Relaxed structures from a DFT study of an adlayer of cymene on Ru(10-11)

They can include metastable forms and reference structures, such as a clean host or a free molecule. Learned potentials proposed many of the starting structures, and made any amorphous part.

A slab (C60H84Ru96), relaxed in rev-vdW-DF2 with the first 48 atoms held:
240
Lattice="12.7002 0 0 -2.2867 12.4927 0 0 0 27.5" pbc="T T F"
Ru -0.196 1.928 6
Ru 6.154 1.928 6
Ru 1.54 4.01 6
Ru 7.89 4.01 6
Ru 3.275 6.092 6
Ru 9.625 6.092 6
Ru -1.339 8.174 6
Ru 5.011 8.174 6
Ru 0.396 10.256 6
Ru 6.746 10.256 6
Ru 2.132 12.338 6
Ru 8.482 12.338 6
Ru 2.401 1.528 6.343
Ru 8.751 1.528 6.343
Ru 4.136 3.61 6.343
Ru 10.486 3.61 6.343
Ru -0.478 5.692 6.343
Ru 5.872 5.692 6.343
Ru 1.257 7.774 6.343
Ru 7.607 7.774 6.343
Ru 2.993 9.856 6.343
Ru 9.343 9.856 6.343
Ru -1.622 11.938 6.343
Ru 4.728 11.938 6.343
Ru 4.419 1.61 8.058
Ru 10.769 1.61 8.058
Ru -0.196 3.692 8.058
Ru 6.154 3.692 8.058
Ru 1.54 5.774 8.058
Ru 7.89 5.774 8.058
Ru 3.275 7.856 8.058
Ru 9.625 7.856 8.058
Ru -1.339 9.939 8.058
Ru 5.011 9.939 8.058
Ru 0.396 12.021 8.058
Ru 6.746 12.021 8.058
Ru 0.665 1.21 8.401
Ru 7.015 1.21 8.401
Ru 2.401 3.292 8.401
Ru 8.751 3.292 8.401
Ru 4.136 5.374 8.401
Ru 10.486 5.374 8.401
Ru -0.478 7.456 8.401
Ru 5.872 7.456 8.401
Ru 1.257 9.539 8.401
Ru 7.607 9.539 8.401
Ru 2.993 11.621 8.401
Ru 9.343 11.621 8.401
Ru 2.653 1.293 10.129
Ru 9.006 1.302 10.075
Ru 4.404 3.378 10.132
Ru -0.21 5.498 10.144
Ru 6.153 5.475 10.136
Ru 7.904 7.55 10.09
Ru 3.267 9.619 10.145
Ru -1.367 11.723 10.113
Ru 4.987 11.716 10.137
Ru 10.759 3.389 10.156
Ru 1.544 7.55 10.175
Ru 9.589 9.614 10.179
Ru 5.254 0.888 10.497
Ru 11.601 0.901 10.459
Ru 0.656 3.004 10.452
Ru 7.007 2.961 10.487
Ru 2.399 5.087 10.496
Ru 8.723 5.071 10.501
Ru 4.151 7.133 10.488
Ru 10.468 7.149 10.487
Ru -0.487 9.249 10.5
Ru 5.889 9.216 10.531
Ru 1.264 11.288 10.458
Ru 7.594 11.297 10.512
Ru 7.336 0.928 12.12
Ru 0.961 0.98 12.1
Ru 2.646 3.045 12.103
Ru 9.062 2.992 12.111
Ru 4.492 5.072 12.101
Ru -0.172 7.24 12.139
Ru 3.283 11.362 12.124
Ru 9.646 11.373 12.119
Ru 10.857 5.137 12.157
Ru 6.179 7.145 12.204
Ru 1.551 9.337 12.25
Ru 7.919 9.366 12.335
Ru 5.23 2.561 12.438
Ru 0.721 4.755 12.409
Ru 8.739 6.881 12.443
Ru 4.159 8.864 12.414
Ru -0.52 11.049 12.448
Ru 9.974 0.531 12.458
Ru 3.547 0.56 12.485
Ru 11.668 2.616 12.45
Ru 2.448 6.752 12.526
Ru 5.802 10.949 12.501
Ru 10.512 8.899 12.617
Ru 7.112 4.636 12.779
H 6.927 2.627 12.996
C 5.046 5.165 14.121
C 10.013 5.764 14.137
C 5.25 6.654 14.076
C 3.895 7.305 14.115
C 9.279 3.04 14.228
C 0.673 8.578 14.165
C 6.29 12.26 14.24
H 4.817 2.384 14.314
C 10.711 3.369 14.257
H 6.055 4.613 14.278
C 11.077 4.778 14.274
C -0.78 8.334 14.252
H 4.017 8.447 14.274
C 8.11 10.606 14.251
C 7.75 12.087 14.338
C 4.31 1.349 14.368
C 8.607 5.421 14.37
C 1.215 9.88 14.434
H 9.185 10.486 14.415
C 0.278 10.988 14.44
H 8.109 0.732 14.471
H 1.831 2.622 14.475
H 10.257 6.764 14.467
H 1.236 7.732 14.541
C -1.134 10.753 14.507
C 8.271 4.042 14.621
H 5.121 0.665 14.666
H 9.079 2.07 14.674
H -0.983 7.385 14.74
C -1.642 9.395 14.739
C 5.443 11.131 14.653
H 0.433 4.333 14.826
H 11.354 2.709 14.871
H 4.415 11.421 14.864
H -1.726 11.574 14.926
H 0.637 11.924 14.854
H 0.05 6.047 14.996
H 8.089 6.128 15.012
H 7.008 7.648 14.958
C -0.377 5.047 15.086
C 3.074 6.796 15.19
H 11.833 0.396 15.309
C 4.291 4.727 15.286
C 6.084 7.153 15.265
H 3.176 9.428 15.335
C 7.385 9.905 15.325
H 6.591 1.957 15.366
C 2.088 2.096 15.405
C 2.313 10.081 15.445
H 2.667 11.118 15.403
C 10.76 0.253 15.509
C 3.328 1.449 15.502
C 6.098 10.244 15.611
H 2.394 7.471 15.708
H 10.335 1.228 15.784
H 4.522 3.77 15.755
H 5.5 7.891 15.82
C 3.435 5.615 15.9
H 9.059 7.628 15.887
C 7.606 3.791 15.991
H 6.312 6.335 15.966
H 7.938 9.25 15.989
H 6.747 4.472 16.098
C 7.11 2.368 16.241
H -0.61 4.871 16.154
C 10.513 9.246 16.18
H 0.192 2.535 16.324
H 9.785 10.059 16.348
C 1.157 2.036 16.44
H 8.369 12.094 16.399
H 7.938 1.689 16.499
H 1.894 9.93 16.461
H 10.597 7.107 16.62
C 9.859 7.925 16.575
C 3.607 0.797 16.721
H 4.531 9.381 16.832
H 4.578 0.313 16.858
H 4.33 11.896 16.924
H 9.519 3.538 17.026
H 8.927 5.221 17.028
H -0.232 8.726 17.013
C 5.446 9.993 16.962
H -0.558 10.482 17.023
H 6.408 2.349 17.09
C 8.616 4.168 17.094
H 1.07 6.396 17.19
C -1.014 9.491 17.156
H 1.105 4.627 17.423
C 3.08 5.531 17.384
C 1.412 1.333 17.624
H 9.421 8.018 17.582
H 6.68 8.282 17.615
C 5.007 11.333 17.58
C 2.667 0.726 17.748
H 3.386 3.392 17.731
C 1.584 5.574 17.709
H 3.518 6.46 17.808
H 5.89 11.967 17.768
H 4.844 4.386 17.991
C 6.348 9.269 17.968
H 8.168 4.004 18.088
C 3.749 4.36 18.107
H -1.37 9.416 18.196
H 7.245 9.873 18.187
H 10.044 11.774 18.201
H 12.165 1.769 18.342
H 4.498 11.169 18.54
H 2.923 0.179 18.658
C 0.373 1.27 18.727
H 1.435 5.718 18.791
H 5.803 9.123 18.914
H 1.879 10.533 18.988
C 10.413 12.318 19.083
H 9.645 1.284 19.193
H 3.523 4.406 19.184
H -1.417 11.77 19.476
H 6.75 2.497 19.652
H 1.075 3.084 19.732
H 9.627 12.298 19.854
H 4.596 1.349 19.997
C 0.836 2.038 19.974
C 1.742 10.184 20.023
C 6.74 1.501 20.105
H 0.756 9.696 20.092
C 9.267 1.566 20.192
H 9.179 2.662 20.206
H 2.512 9.422 20.224
C 5.521 0.852 20.302
H 1.74 1.578 20.404
C 7.948 0.899 20.472
H 0.055 2.031 20.75
H 1.058 12.075 20.785
H 10.032 1.272 20.925
C 3.177 12.069 20.874
C 1.852 11.345 21.026
C 5.602 12.125 21.067
C 4.385 11.475 21.263
H 6.53 11.633 21.371
H 4.382 10.483 21.721
H 0.605 10.411 22.549
C 1.605 10.861 22.46
H 2.34 10.097 22.757
H 1.675 11.692 23.176

A slab (C60H84Ru96), relaxed in rev-vdW-DF2 with the first 48 atoms held:
240
Lattice="12.7002 0 0 -2.2867 12.4927 0 0 0 27.5" pbc="T T F"
Ru -0.196 1.928 6
Ru 6.154 1.928 6
Ru 1.54 4.01 6
Ru 7.89 4.01 6
Ru 3.275 6.092 6
Ru 9.625 6.092 6
Ru -1.339 8.174 6
Ru 5.011 8.174 6
Ru 0.396 10.256 6
Ru 6.746 10.256 6
Ru 2.132 12.338 6
Ru 8.482 12.338 6
Ru 2.401 1.528 6.343
Ru 8.751 1.528 6.343
Ru 4.136 3.61 6.343
Ru 10.486 3.61 6.343
Ru -0.478 5.692 6.343
Ru 5.872 5.692 6.343
Ru 1.257 7.774 6.343
Ru 7.607 7.774 6.343
Ru 2.993 9.856 6.343
Ru 9.343 9.856 6.343
Ru -1.622 11.938 6.343
Ru 4.728 11.938 6.343
Ru 4.419 1.61 8.058
Ru 10.769 1.61 8.058
Ru -0.196 3.692 8.058
Ru 6.154 3.692 8.058
Ru 1.54 5.774 8.058
Ru 7.89 5.774 8.058
Ru 3.275 7.856 8.058
Ru 9.625 7.856 8.058
Ru -1.339 9.939 8.058
Ru 5.011 9.939 8.058
Ru 0.396 12.021 8.058
Ru 6.746 12.021 8.058
Ru 0.665 1.21 8.401
Ru 7.015 1.21 8.401
Ru 2.401 3.292 8.401
Ru 8.751 3.292 8.401
Ru 4.136 5.374 8.401
Ru 10.486 5.374 8.401
Ru -0.478 7.456 8.401
Ru 5.872 7.456 8.401
Ru 1.257 9.539 8.401
Ru 7.607 9.539 8.401
Ru 2.993 11.621 8.401
Ru 9.343 11.621 8.401
Ru 9.036 1.311 10.13
Ru 4.411 3.36 10.128
Ru 10.744 3.394 10.103
Ru -0.223 5.473 10.09
Ru 6.145 5.478 10.134
Ru 1.525 7.554 10.146
Ru 7.884 7.558 10.088
Ru 9.599 9.659 10.141
Ru -1.357 11.716 10.069
Ru 2.658 1.273 10.162
Ru 3.25 9.632 10.153
Ru 5.005 11.698 10.169
Ru 2.389 5.049 10.45
Ru 5.275 0.855 10.486
Ru 11.638 0.903 10.52
Ru 0.633 2.958 10.486
Ru 7.007 2.963 10.486
Ru 8.727 5.087 10.475
Ru 4.136 7.14 10.463
Ru 10.486 7.162 10.475
Ru 5.859 9.202 10.513
Ru -0.5 9.263 10.529
Ru 1.247 11.279 10.542
Ru 7.578 11.297 10.497
Ru 7.308 0.96 12.147
Ru 2.693 3.03 12.096
Ru 9.015 3.064 12.129
Ru 4.487 5.068 12.058
Ru 10.837 5.193 12.097
Ru -0.175 7.231 12.132
Ru 6.145 7.159 12.188
Ru 7.959 9.248 12.168
Ru 9.64 11.338 12.158
Ru 3.335 11.362 12.195
Ru 1.021 0.959 12.255
Ru 0.693 4.774 12.342
Ru 1.549 9.277 12.264
Ru 9.909 0.554 12.416
Ru 5.29 2.564 12.429
Ru 4.153 8.856 12.413
Ru 3.615 0.539 12.465
Ru 11.678 2.602 12.502
Ru 2.44 6.7 12.463
Ru 8.733 6.794 12.455
Ru -0.459 11.014 12.527
Ru 5.908 10.933 12.57
Ru 10.525 8.894 12.662
Ru 6.981 4.643 12.807
H 2.028 3.724 13.674
C 10.256 3.968 13.902
C 3.751 7.301 13.982
C 0.28 8.286 14.037
C 8.69 10.986 14.045
H 0.03 3.374 14.121
C 5.062 5.273 14.058
C 5.142 6.775 14.088
C 6.642 0.698 14.156
H 10.931 3.148 14.193
C 10.718 5.305 14.239
H 4.994 11.032 14.212
C 7.301 11.523 14.202
C 4.066 11.711 14.232
H 9.631 0.2 14.254
C 5.3 1.372 14.345
H 5.395 2.528 14.332
C 8.942 3.494 14.254
C 9.63 6.26 14.34
H 0.607 7.274 14.306
H 3.712 8.425 14.252
H 9.709 9.086 14.319
C 8.644 9.509 14.266
C 1.246 1.703 14.41
H 3.309 2.509 14.431
C 2.27 2.822 14.411
H 6.083 4.787 14.364
C 8.254 5.819 14.361
C 1.274 9.333 14.373
C 0.558 10.669 14.402
C -0.065 2.32 14.532
H 1.293 11.472 14.525
C -1.077 8.553 14.563
H 8.992 2.509 14.686
H 0.163 5.132 14.715
C 2.748 6.547 14.746
C 7.998 4.442 14.805
H 7.611 6.551 14.826
H 11.182 7.608 14.813
H -2.049 11.607 14.769
H 9.768 7.15 14.935
H 11.629 0.294 14.973
C 9.6 11.728 15.009
C 4.241 4.722 15.126
C -0.806 5.398 15.178
H 1.925 7.093 15.169
H 8.541 1.049 15.278
C 7.469 1.248 15.323
H 2.109 3.444 15.308
H 5.711 8.444 15.325
H 7.305 2.322 15.367
C 5.597 7.36 15.416
H 2.574 0.357 15.463
C 8.038 9.108 15.5
C 6.766 11.126 15.5
C 3.52 11.394 15.536
C 1.645 0.899 15.564
C 4.675 1.008 15.563
H 4.558 3.815 15.63
C 3.189 5.454 15.589
H -0.68 6.396 15.591
C -0.34 10.567 15.568
C -1.101 9.467 15.722
C 11.976 2.293 15.815
H 2.951 8.733 15.812
C 1.92 9.095 15.766
H 10.994 2.747 15.928
H 6.502 6.945 15.865
H 8.285 8.141 15.944
H 11.754 4.723 16.035
H 3.856 10.476 16.009
H 9.438 11.373 16.045
H 6.033 11.751 16.001
H 3.992 1.7 16.05
H 4.798 7.155 16.147
C 7.199 10.002 16.195
C 2.759 12.312 16.246
H 7.102 0.837 16.278
H 1.295 8.388 16.336
H 1.863 10.023 16.328
C 7.808 4.484 16.387
H -0.234 11.269 16.384
H 7.922 5.562 16.611
H 9.951 4.218 16.713
C 1.061 1.028 16.789
H 6.159 3.087 16.843
H 10.345 7.041 16.795
C -0.144 1.779 16.948
H 5.733 4.821 16.914
H 0.955 6.586 16.897
H 9.819 9.472 16.874
H 8.995 2.727 16.979
C 10.873 9.183 17.028
C 8.999 3.822 17.088
C 6.524 4.089 17.107
C 2.772 5.37 17.066
H 0.666 4.854 17.196
H 2.503 3.231 17.369
C 1.327 5.702 17.423
H 4.83 8.854 17.435
H 3.395 6.159 17.543
C 10.86 7.718 17.489
H -0.821 7.339 17.646
H 1.275 11.637 17.648
H 1.514 0.542 17.656
H 10.253 0.562 17.731
H 4.171 3.774 17.677
C 6.772 9.871 17.665
C 2.296 12.07 17.684
C 3.119 4.054 17.765
H 6.161 7.787 17.941
H 6.31 10.848 17.902
C 5.741 8.799 18.039
H 3.169 10.074 18.003
H -1.445 11.101 18.031
H 3.754 1.574 18.09
H 11.241 2.844 18.221
H 8.952 4.049 18.165
H 6.714 4.093 18.194
C -1.289 10.027 18.192
C 11.869 1.938 18.29
H -0.21 9.851 18.337
H 8.746 10.437 18.433
C 3.171 11.075 18.449
C 4.485 0.871 18.502
H 5.462 1.379 18.55
H 1.251 5.903 18.503
H 10.337 7.643 18.455
H 8.399 8.693 18.509
H 4.214 11.429 18.493
C 10.943 0.747 18.569
C 7.961 9.697 18.614
H 9.256 12.329 18.717
H 2.895 4.14 18.84
H 5.455 8.934 19.095
H 10.897 9.754 19.126
H 0.813 2.995 19.279
H 4.172 0.64 19.533
H 10.351 0.912 19.484
C 0.144 2.141 19.454
H 2.805 10.973 19.482
H 0.769 1.249 19.62
H 7.626 9.802 19.659
H -0.413 2.326 20.384

A slab (C60H84Ru96), relaxed in rev-vdW-DF2 with the first 48 atoms held:
240
Lattice="12.7002 0 0 -2.2867 12.4927 0 0 0 27.5" pbc="T T F"
Ru -0.196 1.928 6
Ru 6.154 1.928 6
Ru 1.54 4.01 6
Ru 7.89 4.01 6
Ru 3.275 6.092 6
Ru 9.625 6.092 6
Ru -1.339 8.174 6
Ru 5.011 8.174 6
Ru 0.396 10.256 6
Ru 6.746 10.256 6
Ru 2.132 12.338 6
Ru 8.482 12.338 6
Ru 2.401 1.528 6.343
Ru 8.751 1.528 6.343
Ru 4.136 3.61 6.343
Ru 10.486 3.61 6.343
Ru -0.478 5.692 6.343
Ru 5.872 5.692 6.343
Ru 1.257 7.774 6.343
Ru 7.607 7.774 6.343
Ru 2.993 9.856 6.343
Ru 9.343 9.856 6.343
Ru -1.622 11.938 6.343
Ru 4.728 11.938 6.343
Ru 4.419 1.61 8.058
Ru 10.769 1.61 8.058
Ru -0.196 3.692 8.058
Ru 6.154 3.692 8.058
Ru 1.54 5.774 8.058
Ru 7.89 5.774 8.058
Ru 3.275 7.856 8.058
Ru 9.625 7.856 8.058
Ru -1.339 9.939 8.058
Ru 5.011 9.939 8.058
Ru 0.396 12.021 8.058
Ru 6.746 12.021 8.058
Ru 0.665 1.21 8.401
Ru 7.015 1.21 8.401
Ru 2.401 3.292 8.401
Ru 8.751 3.292 8.401
Ru 4.136 5.374 8.401
Ru 10.486 5.374 8.401
Ru -0.478 7.456 8.401
Ru 5.872 7.456 8.401
Ru 1.257 9.539 8.401
Ru 7.607 9.539 8.401
Ru 2.993 11.621 8.401
Ru 9.343 11.621 8.401
Ru 9.036 1.311 10.13
Ru 4.411 3.36 10.127
Ru 10.744 3.394 10.104
Ru -0.223 5.473 10.09
Ru 6.145 5.477 10.134
Ru 1.525 7.554 10.146
Ru 7.884 7.559 10.088
Ru 9.599 9.659 10.141
Ru -1.357 11.717 10.069
Ru 2.658 1.273 10.163
Ru 3.25 9.632 10.153
Ru 5.005 11.698 10.169
Ru 2.389 5.049 10.45
Ru 5.275 0.854 10.485
Ru 11.638 0.903 10.52
Ru 0.633 2.958 10.486
Ru 7.007 2.963 10.485
Ru 8.727 5.087 10.475
Ru 4.136 7.14 10.463
Ru 10.486 7.162 10.475
Ru 5.859 9.202 10.513
Ru -0.5 9.263 10.529
Ru 1.247 11.279 10.543
Ru 7.578 11.297 10.497
Ru 7.307 0.96 12.146
Ru 2.693 3.03 12.096
Ru 9.014 3.064 12.129
Ru 4.486 5.068 12.058
Ru 10.836 5.193 12.097
Ru -0.175 7.232 12.132
Ru 6.145 7.16 12.188
Ru 7.959 9.248 12.169
Ru 9.64 11.338 12.158
Ru 3.335 11.362 12.195
Ru 1.02 0.959 12.256
Ru 0.692 4.775 12.341
Ru 1.549 9.277 12.264
Ru 9.91 0.554 12.416
Ru 5.29 2.564 12.429
Ru 4.153 8.857 12.412
Ru 3.615 0.539 12.466
Ru 11.678 2.604 12.5
Ru 2.44 6.7 12.463
Ru 8.732 6.794 12.454
Ru -0.46 11.014 12.527
Ru 5.908 10.933 12.57
Ru 10.525 8.894 12.664
Ru 6.981 4.643 12.808
H 2.023 3.72 13.674
C 10.255 3.966 13.903
C 3.751 7.301 13.982
C 0.28 8.285 14.037
C 8.691 10.985 14.044
H 0.027 3.372 14.13
C 5.063 5.274 14.058
C 5.142 6.776 14.087
C 6.643 0.698 14.156
H 10.929 3.146 14.193
C 10.719 5.303 14.239
H 4.998 11.033 14.213
C 7.302 11.523 14.203
C 4.068 11.711 14.231
H 9.634 0.201 14.254
C 5.3 1.371 14.344
H 5.395 2.527 14.332
C 8.94 3.495 14.254
C 9.632 6.258 14.338
H 0.609 7.274 14.306
H 3.711 8.425 14.252
H 9.712 9.086 14.32
C 8.646 9.508 14.266
C 1.244 1.703 14.421
H 3.308 2.504 14.426
C 2.27 2.819 14.411
H 6.083 4.788 14.364
C 8.255 5.82 14.361
C 1.274 9.334 14.372
C 0.555 10.668 14.403
C -0.065 2.32 14.54
H 1.29 11.473 14.526
C -1.077 8.55 14.565
H 8.988 2.509 14.683
H 0.167 5.141 14.71
C 2.749 6.548 14.746
C 7.997 4.444 14.804
H 7.614 6.553 14.826
H 11.186 7.604 14.816
H -2.046 11.601 14.765
H 9.771 7.151 14.93
H 11.635 0.292 14.967
C 9.603 11.726 15.006
C 4.241 4.722 15.124
C -0.804 5.396 15.177
H 1.926 7.093 15.169
H 8.542 1.049 15.28
C 7.469 1.247 15.324
H 2.117 3.444 15.308
H 5.71 8.446 15.323
H 7.305 2.321 15.369
C 5.598 7.362 15.415
H 2.571 0.358 15.475
C 8.041 9.109 15.502
C 6.77 11.127 15.503
C 3.522 11.393 15.535
C 1.641 0.898 15.574
C 4.675 1.006 15.562
H 4.558 3.813 15.627
C 3.19 5.455 15.589
H -0.684 6.391 15.598
C -0.34 10.564 15.57
C -1.1 9.463 15.725
C 11.969 2.288 15.82
H 2.953 8.735 15.809
C 1.921 9.096 15.764
H 10.986 2.744 15.93
H 6.504 6.949 15.863
H 8.29 8.142 15.947
H 3.992 1.699 16.049
H 11.763 4.712 16.028
H 3.858 10.475 16.008
H 9.441 11.374 16.043
H 6.036 11.753 16.003
H 4.8 7.156 16.147
C 7.203 10.003 16.197
C 2.759 12.31 16.245
H 7.102 0.835 16.277
H 1.298 8.39 16.335
H 1.865 10.024 16.326
C 7.804 4.486 16.387
H -0.233 11.266 16.387
H 7.916 5.563 16.61
H 9.948 4.22 16.711
C 1.051 1.022 16.796
H 6.158 3.085 16.842
H 10.328 7.04 16.79
H 5.728 4.817 16.916
H 0.965 6.598 16.901
H 9.825 9.478 16.885
C -0.155 1.773 16.954
H 8.992 2.731 16.982
C 10.876 9.177 17.033
C 8.996 3.826 17.087
C 6.521 4.087 17.107
C 2.774 5.369 17.066
H 0.665 4.868 17.196
H 2.489 3.232 17.371
C 1.332 5.71 17.424
H 4.835 8.849 17.437
H 3.402 6.154 17.545
C 10.851 7.71 17.486
H -0.832 7.32 17.638
H 1.277 11.628 17.645
H 1.501 0.535 17.665
H 4.163 3.762 17.667
C 6.774 9.872 17.667
C 2.295 12.067 17.682
H 10.331 0.44 17.8
C 3.114 4.05 17.762
H 6.169 7.785 17.944
H 6.31 10.847 17.902
C 5.746 8.796 18.042
H 3.177 10.075 18.002
H -1.415 11.086 18.043
H 3.741 1.567 18.088
H 11.178 2.792 18.207
H 6.712 4.09 18.193
H 8.949 4.056 18.164
C -1.273 10.009 18.199
C 11.861 1.931 18.297
H -0.195 9.818 18.341
H 8.746 10.444 18.434
C 3.174 11.076 18.448
C 4.476 0.868 18.5
H 5.45 1.381 18.549
H 1.257 5.91 18.505
H 10.331 7.636 18.453
H 8.404 8.698 18.514
H 4.215 11.435 18.494
C 11.014 0.695 18.626
C 7.964 9.702 18.617
H 2.899 4.137 18.839
H 9.381 12.321 18.804
H 5.459 8.932 19.097
H 10.912 9.738 19.133
H 0.725 3.138 19.239
C 0.135 2.233 19.44
H 4.164 0.634 19.531
H 10.417 0.858 19.538
H 2.806 10.972 19.481
H 0.837 1.4 19.608
H 7.627 9.809 19.661
H -0.419 2.387 20.378

A slab (C60H84Ru96), relaxed in rev-vdW-DF2 with the first 48 atoms held:
240
Lattice="12.7002 0 0 -2.2867 12.4927 0 0 0 27.5" pbc="T T F"
Ru -0.196 1.928 6
Ru 6.154 1.928 6
Ru 1.54 4.01 6
Ru 7.89 4.01 6
Ru 3.275 6.092 6
Ru 9.625 6.092 6
Ru -1.339 8.174 6
Ru 5.011 8.174 6
Ru 0.396 10.256 6
Ru 6.746 10.256 6
Ru 2.132 12.338 6
Ru 8.482 12.338 6
Ru 2.401 1.528 6.343
Ru 8.751 1.528 6.343
Ru 4.136 3.61 6.343
Ru 10.486 3.61 6.343
Ru -0.478 5.692 6.343
Ru 5.872 5.692 6.343
Ru 1.257 7.774 6.343
Ru 7.607 7.774 6.343
Ru 2.993 9.856 6.343
Ru 9.343 9.856 6.343
Ru -1.622 11.938 6.343
Ru 4.728 11.938 6.343
Ru 4.419 1.61 8.058
Ru 10.769 1.61 8.058
Ru -0.196 3.692 8.058
Ru 6.154 3.692 8.058
Ru 1.54 5.774 8.058
Ru 7.89 5.774 8.058
Ru 3.275 7.856 8.058
Ru 9.625 7.856 8.058
Ru -1.339 9.939 8.058
Ru 5.011 9.939 8.058
Ru 0.396 12.021 8.058
Ru 6.746 12.021 8.058
Ru 0.665 1.21 8.401
Ru 7.015 1.21 8.401
Ru 2.401 3.292 8.401
Ru 8.751 3.292 8.401
Ru 4.136 5.374 8.401
Ru 10.486 5.374 8.401
Ru -0.478 7.456 8.401
Ru 5.872 7.456 8.401
Ru 1.257 9.539 8.401
Ru 7.607 9.539 8.401
Ru 2.993 11.621 8.401
Ru 9.343 11.621 8.401
Ru 2.667 1.313 10.125
Ru 9.017 1.313 10.125
Ru 4.397 3.391 10.144
Ru 10.747 3.391 10.144
Ru -0.212 5.474 10.13
Ru 6.138 5.474 10.13
Ru 1.518 7.55 10.142
Ru 7.869 7.55 10.142
Ru 3.263 9.638 10.121
Ru 9.613 9.638 10.121
Ru -1.361 11.723 10.136
Ru 4.989 11.723 10.137
Ru 5.264 0.905 10.496
Ru 11.614 0.905 10.496
Ru 0.647 2.968 10.498
Ru 6.997 2.968 10.498
Ru 2.384 5.067 10.501
Ru 8.734 5.067 10.501
Ru 4.12 7.132 10.499
Ru 10.47 7.132 10.499
Ru -0.495 9.232 10.495
Ru 5.855 9.232 10.495
Ru 1.242 11.296 10.49
Ru 7.592 11.296 10.49
Ru 2.7 3.047 12.123
Ru 9.05 3.047 12.123
Ru -0.175 7.209 12.123
Ru 6.176 7.209 12.123
Ru 3.291 11.373 12.11
Ru 9.641 11.373 12.11
Ru 0.949 0.974 12.177
Ru 7.299 0.974 12.177
Ru 4.422 5.138 12.179
Ru 10.772 5.138 12.179
Ru 1.558 9.304 12.156
Ru 7.908 9.304 12.156
Ru 3.557 0.581 12.418
Ru 9.907 0.581 12.418
Ru 0.682 4.74 12.432
Ru 7.032 4.74 12.432
Ru 4.162 8.909 12.423
Ru 10.512 8.909 12.423
Ru -0.464 10.944 12.546
Ru 5.886 10.944 12.546
Ru 5.288 2.616 12.563
Ru 11.638 2.616 12.564
Ru 2.406 6.785 12.567
Ru 8.756 6.785 12.567
C 4.167 3.545 14.145
C 10.517 3.545 14.145
C 3.624 7.624 14.246
C 9.974 7.624 14.245
C 1.327 7.727 14.19
C 7.677 7.727 14.19
C -1.555 11.831 14.174
C 0.757 11.801 14.249
C 4.795 11.831 14.174
C 7.107 11.801 14.249
H 3.131 3.183 14.291
H 9.481 3.183 14.292
C 0.129 3.457 14.284
C 6.479 3.457 14.284
H 4.553 7.096 14.313
H 10.903 7.096 14.312
H 0.291 7.387 14.344
H 6.641 7.387 14.344
C 1.459 9.171 14.345
C 7.809 9.171 14.345
H 1.706 11.305 14.292
H 8.056 11.305 14.292
H 3.776 11.43 14.264
H 10.126 11.43 14.264
C 0.778 0.771 14.395
C 7.128 0.771 14.395
H 1.059 2.931 14.367
H 7.409 2.931 14.366
C 4.263 4.976 14.4
C 10.613 4.976 14.4
C 3.163 0.732 14.53
C 9.513 0.732 14.53
C 0.295 4.886 14.541
C 6.645 4.886 14.541
C 3.808 9.034 14.558
C 10.158 9.034 14.558
H 0.499 9.606 14.582
H 6.85 9.606 14.582
H -0.178 1.168 14.731
H 6.172 1.168 14.731
H 3.312 5.385 14.722
H 9.662 5.385 14.721
C 5.252 2.831 14.808
C 11.602 2.831 14.809
C 2.417 7.008 14.814
C 8.767 7.008 14.814
C -0.438 11.114 14.767
C 5.912 11.114 14.767
H 4.107 1.073 14.931
H 10.457 1.073 14.931
C 1.957 1.33 14.936
C 8.307 1.33 14.936
C -0.899 5.524 14.933
C 5.451 5.524 14.933
C 2.633 9.716 14.939
C 8.983 9.716 14.939
H 1.24 5.209 14.957
H 7.59 5.209 14.957
H -1.572 9.267 14.964
H 4.778 9.267 14.964
H 2.259 3.224 15.95
H 8.609 3.224 15.95
H -0.705 7.494 15.894
H 5.644 7.494 15.895
H 3.173 11.608 15.919
H 9.523 11.608 15.919
C 1.892 2.214 16.134
C 8.243 2.215 16.134
C -0.937 6.448 16.108
C 5.413 6.447 16.109
C 2.582 10.703 16.081
C 8.932 10.703 16.081
H -1.702 10.368 16.273
H 4.648 10.369 16.273
C -0.664 10.662 16.285
C 5.686 10.662 16.285
H 1.568 11.031 16.276
H 7.918 11.03 16.275
C 4.972 2.652 16.395
C 11.322 2.652 16.395
H 3.958 3.043 16.421
H 10.308 3.044 16.421
C 2.256 6.775 16.394
C 8.606 6.775 16.394
H 0.572 8.808 16.427
H 6.922 8.807 16.427
H 0.866 2.294 16.468
H 7.216 2.294 16.468
H 4.423 6.433 16.534
H 10.773 6.434 16.534
H 1.205 7.027 16.513
H 7.555 7.026 16.513
H 1.732 4.664 16.647
H 8.082 4.664 16.648
H 4.252 0.575 16.691
H 10.602 0.576 16.691
H 0.017 4.312 16.847
H 6.367 4.311 16.847
H 3.702 8.431 16.805
H 10.052 8.431 16.805
H 1.046 0.189 16.885
H 7.397 0.189 16.885
H -0.252 6.122 16.9
H 6.098 6.122 16.9
H 2.483 1.802 16.962
H 8.833 1.802 16.962
H 2.958 10.255 17.014
H 9.308 10.255 17.014
H 3.408 5.01 17.076
H 9.759 5.009 17.073
C 2.389 5.411 17.08
C 8.739 5.411 17.079
C 0.036 9.517 17.054
C 6.386 9.517 17.054
C 4.895 1.322 17.153
C 11.244 1.322 17.154
H 5.879 0.877 17.325
H 12.229 0.877 17.325
C 2.996 7.788 17.327
C 9.346 7.787 17.327
C -0.656 11.846 17.257
C 5.695 11.846 17.257
C -0.604 3.59 17.361
C 5.746 3.589 17.361
H 0.357 12.199 17.491
H 6.708 12.199 17.491
H -0.719 8.964 17.633
H 5.631 8.964 17.634
H 2.267 8.421 17.847
H 8.616 8.421 17.847
H 0.753 9.917 17.783
H 7.104 9.916 17.782
H 5.029 4.143 17.988
H 11.38 4.144 17.988
H 0.042 3.026 18.051
H 6.392 3.026 18.051
H 2.085 5.528 18.134
H 8.438 5.528 18.134
H 3.561 7.253 18.106
H 9.911 7.253 18.106
H 4.479 1.542 18.153
H 10.829 1.543 18.153
H -1.111 11.509 18.205
H 5.241 11.509 18.206
